Relaxed surfaces of BaSn2Bi2 (R-3m)

Miller indices refer to the conventional cell with roughly a = 4.7 Å, c = 28.9 Å. A slab's termination, or an adsorbate's site, needn't be the most stable one. Unless it was free, the lattice is the bulk crystal's, which may come from another functional.

A (0001) slab (2 Ba, 4 Bi and 4 Sn atoms), relaxed in r2SCAN:
10
Lattice="4.6681 0 0 -2.334 4.0427 0 0 0 32.9894" pbc="T T F"
Sn 0 0 7.929
Bi 2.334 1.348 9.4
Ba 0 2.695 11.683
Bi 0 0 13.982
Sn 2.334 1.348 15.443
Sn 0 2.695 17.546
Bi 0 0 19.007
Ba 2.334 1.348 21.306
Bi 0 2.695 23.59
Sn 0 0 25.06

A (0 1 -1 11) slab (6 Ba, 12 Bi and 12 Sn atoms), relaxed in r2SCAN:
30
Lattice="4.6681 0 0 2.334 17.6872 0 0 0 30.206" pbc="T T F"
Sn 4.668 3.384 7.949
Bi 2.334 5.27 8.367
Ba 4.668 7.503 9.503
Sn 4.668 17.488 10.119
Bi 4.668 1.719 10.599
Bi 2.334 9.871 10.81
Ba 2.334 4.073 11.66
Sn 4.668 11.515 11.789
Sn 2.334 14.064 12.288
Bi 4.668 16.004 12.805
Bi 4.668 6.536 12.945
Sn 2.334 8.422 13.483
Ba 4.668 0.687 13.943
Sn 4.668 10.773 14.683
Bi 2.334 12.697 15.023
Bi 2.334 3.096 15.183
Sn 4.668 5.02 15.523
Ba 4.668 15.106 16.263
Sn 2.334 7.371 16.723
Bi 4.668 9.257 17.261
Bi 2.334 17.477 17.401
Sn 2.334 1.729 17.918
Sn 4.668 4.278 18.417
Ba 2.334 11.72 18.546
Bi 2.334 5.922 19.396
Bi 4.668 14.074 19.607
Sn 2.334 15.992 20.087
Ba 4.668 8.29 20.703
Bi 2.334 10.523 21.839
Sn 4.668 12.409 22.257

A (01-18) slab (6 Ba, 12 Bi and 12 Sn atoms), relaxed in r2SCAN:
30
Lattice="4.6681 0 0 0 14.4682 0 0 0 31.3043" pbc="T T F"
Sn 0 4.133 7.907
Bi 2.334 6.063 8.001
Ba 0 8.44 8.899
Bi 2.334 10.972 9.754
Sn 0 12.729 10.496
Sn 2.334 0.877 10.587
Bi 0 2.86 10.779
Ba 2.334 5.366 11.415
Bi 0 7.903 12.426
Sn 2.334 9.858 12.59
Sn 0 12.358 13.465
Bi 2.334 14.337 13.491
Ba 0 2.421 14.268
Bi 2.334 5.021 15.046
Sn 0 6.982 15.32
Sn 2.334 9.313 15.984
Bi 0 11.274 16.259
Ba 2.334 13.874 17.037
Bi 0 1.958 17.813
Sn 2.334 3.937 17.839
Sn 0 6.436 18.714
Bi 2.334 8.392 18.879
Ba 0 10.928 19.889
Bi 2.334 13.434 20.525
Sn 0 0.95 20.717
Sn 2.334 3.565 20.808
Bi 0 5.323 21.55
Ba 2.334 7.854 22.405
Bi 0 10.232 23.303
Sn 2.334 12.162 23.397

A (01-15) slab (5 Ba, 10 Bi and 10 Sn atoms), relaxed in r2SCAN:
25
Lattice="4.6681 0 0 2.334 11.769 0 0 0 29.4889" pbc="T T F"
Bi 2.334 2.294 7.777
Sn 4.668 0.388 8.14
Ba 4.668 4.871 8.106
Bi 2.334 7.529 8.322
Sn 4.668 9.426 8.656
Bi 2.334 11.622 11.225
Ba 2.334 2.472 11.28
Sn 2.334 7.09 11.336
Bi 4.668 5.144 11.646
Sn 4.668 9.706 11.638
Bi 4.668 9.268 14.618
Ba 4.668 0.197 14.744
Sn 4.668 4.867 14.678
Sn 2.334 7.296 14.811
Bi 2.334 2.894 14.871
Bi 2.334 7.018 17.843
Sn 2.334 2.456 17.851
Sn 4.668 5.073 18.153
Ba 4.668 9.691 18.209
Bi 4.668 0.54 18.264
Sn 2.334 2.736 20.832
Bi 4.668 4.634 21.167
Sn 4.668 0.006 21.349
Ba 2.334 7.292 21.383
Bi 4.668 9.869 21.712
